Relaxed point defects in Mg2OsSi (P63/mmc)

Each is one defect in a periodic cell, named by the atoms that it adds and removes. Nearby atoms may have rearranged, and its site needn't be the most stable one. Unless it was free, the lattice is the bulk crystal's, which may come from another functional.

One Mg vacancy (Mg27Os14Si14), relaxed in r2SCAN:
55
Lattice="4.1496 0 -9.0302 2.0748 10.7809 0 8.2992 -7.1873 0" pbc="T T T"
Mg 8.28 -2.388 -8.263
Mg 12.446 -2.325 -8.312
Mg 6.276 1.177 -8.315
Mg 10.357 1.196 -8.26
Mg 8.336 4.778 -8.272
Mg 12.413 4.771 -8.314
Mg 6.213 8.363 -8.286
Os 4.152 2.4 -6.969
Si 10.368 -3.601 -6.868
Si 4.16 0 -6.86
Si 6.22 3.609 -6.861
Os 6.241 -1.175 -6.757
Os 6.2 5.996 -6.761
Os 10.388 5.958 -6.76
Si 8.302 7.186 -6.756
Os 10.423 -1.215 -6.741
Si 8.333 -0.036 -6.684
Si 12.46 0.048 -6.69
Os 8.252 2.357 -6.725
Os 12.439 2.449 -6.743
Si 10.327 3.572 -6.689
Mg 8.34 -2.453 -5.236
Mg 10.376 1.2 -5.246
Mg 8.237 4.778 -5.235
Mg 6.252 8.446 -5.238
Mg 10.756 -5.783 -5.05
Mg 5.831 1.447 -5.024
Mg 4.124 4.356 -5.044
Mg 8.319 -4.886 -3.84
Mg 10.422 -1.173 -3.806
Mg 6.299 -1.123 -3.837
Mg 8.284 2.33 -3.801
Mg 6.134 6.015 -3.841
Mg 4.111 9.619 -3.807
Si 6.225 -3.59 -2.35
Si 2.076 3.605 -2.358
Os 4.149 -2.407 -2.28
Os 8.292 -2.387 -2.289
Si 4.142 -0.009 -2.319
Os 2.095 1.213 -2.26
Si 6.241 3.592 -2.312
Os 4.161 4.767 -2.252
Os 8.308 4.798 -2.288
Si 8.293 0.006 -2.202
Os 6.202 1.203 -2.233
Os 10.373 1.196 -2.238
Si 10.385 3.593 -2.239
Si 4.145 7.176 -2.24
Mg 8.3 -4.763 -0.763
Mg 6.191 -1.216 -0.757
Mg 4.151 2.404 -0.797
Mg 6.241 6.004 -0.761
Mg 2.078 -1.21 -0.749
Mg 8.29 2.4 -0.742
Mg 2.101 5.959 -0.749

One Os vacancy (Mg28Os13Si14), relaxed in r2SCAN:
55
Lattice="4.1496 0 -9.0302 2.0748 10.7809 0 8.2992 -7.1873 0" pbc="T T T"
Mg 8.243 -2.363 -8.306
Mg 12.454 -2.417 -8.28
Mg 6.189 1.206 -8.283
Mg 10.39 1.192 -8.305
Mg 8.353 4.843 -8.308
Mg 12.459 4.791 -8.281
Mg 6.23 8.325 -8.295
Si 10.238 -3.508 -6.776
Os 6.222 -1.18 -6.772
Os 10.368 -1.189 -6.772
Si 4.143 -0.156 -6.769
Si 8.292 0.015 -6.778
Si 12.447 -0.017 -6.757
Os 8.312 2.401 -6.781
Os 12.448 2.382 -6.769
Si 10.39 3.597 -6.767
Si 6.362 3.665 -6.793
Os 6.216 5.977 -6.769
Os 10.387 5.986 -6.764
Si 8.3 7.191 -6.764
Mg 10.415 -5.983 -5.27
Mg 6.203 1.22 -5.28
Mg 4.141 4.753 -5.269
Mg 8.249 -2.352 -5.235
Mg 10.369 1.207 -5.238
Mg 8.333 4.813 -5.236
Mg 6.239 8.327 -5.232
Mg 8.332 -4.776 -3.821
Mg 6.197 -1.163 -3.77
Mg 10.377 -1.198 -3.784
Mg 8.277 2.4 -3.78
Mg 6.208 5.949 -3.775
Mg 4.173 9.582 -3.784
Mg 4.161 2.386 -3.574
Si 6.214 -3.591 -2.321
Os 4.148 -2.393 -2.258
Os 8.295 -2.389 -2.259
Si 8.306 0 -2.258
Os 2.075 1.193 -2.256
Os 10.373 1.198 -2.264
Si 2.073 3.607 -2.257
Si 10.37 3.582 -2.311
Os 4.149 4.798 -2.257
Os 8.294 4.785 -2.257
Si 4.151 7.192 -2.252
Si 4.155 -0.012 -2.201
Os 6.233 1.196 -2.247
Si 6.227 3.598 -2.204
Mg 8.284 -4.796 -0.932
Mg 2.036 -1.186 -0.747
Mg 6.229 -1.222 -0.731
Mg 4.138 2.41 -0.683
Mg 8.326 2.392 -0.735
Mg 2.076 5.968 -0.747
Mg 6.258 6.021 -0.745

One Si vacancy (Mg28Os14Si13), relaxed in r2SCAN:
55
Lattice="4.1496 0 -9.0302 2.0748 10.7809 0 8.2992 -7.1873 0" pbc="T T T"
Mg 8.313 -2.438 -8.287
Mg 12.461 -2.366 -8.292
Mg 6.062 1.099 -8.285
Mg 10.331 1.18 -8.288
Mg 12.618 4.697 -8.28
Mg 8.296 4.793 -8.306
Mg 6.2 8.575 -8.286
Si 10.414 -3.598 -6.782
Os 6.279 -1.293 -6.778
Os 10.368 -1.204 -6.783
Si 8.268 -0.047 -6.781
Si 12.419 0.034 -6.775
Os 8.176 2.355 -6.78
Os 12.334 2.38 -6.775
Os 4.189 2.494 -6.779
Si 10.267 3.513 -6.787
Si 6.207 3.715 -6.774
Os 10.46 5.899 -6.777
Os 6.246 6.104 -6.78
Si 8.409 7.13 -6.775
Mg 10.543 -6.084 -5.27
Mg 8.325 -2.43 -5.27
Mg 6.047 1.092 -5.274
Mg 10.319 1.188 -5.271
Mg 4.157 4.828 -5.274
Mg 8.3 4.788 -5.253
Mg 6.209 8.554 -5.268
Mg 8.372 -4.843 -3.819
Mg 6.266 -1.243 -3.762
Mg 10.375 -1.194 -3.771
Mg 8.209 2.361 -3.822
Mg 4.143 2.46 -3.751
Mg 6.229 6.051 -3.812
Mg 4.08 9.548 -3.759
Si 6.252 -3.607 -2.283
Os 4.158 -2.422 -2.256
Os 8.319 -2.394 -2.264
Si 4.13 -0.031 -2.311
Si 8.268 -0.001 -2.263
Os 2.075 1.189 -2.263
Os 6.182 1.188 -2.259
Os 10.338 1.2 -2.271
Si 6.211 3.595 -2.264
Os 8.301 4.782 -2.298
Si 2.089 3.602 -2.243
Si 10.364 3.587 -2.235
Os 4.155 4.811 -2.236
Si 4.14 7.198 -2.249
Mg 8.304 -4.744 -0.779
Mg 2.115 -1.233 -0.769
Mg 8.224 2.373 -0.778
Mg 6.211 -1.213 -0.748
Mg 4.08 2.355 -0.705
Mg 6.299 5.939 -0.713
Mg 2.076 6.072 -0.706
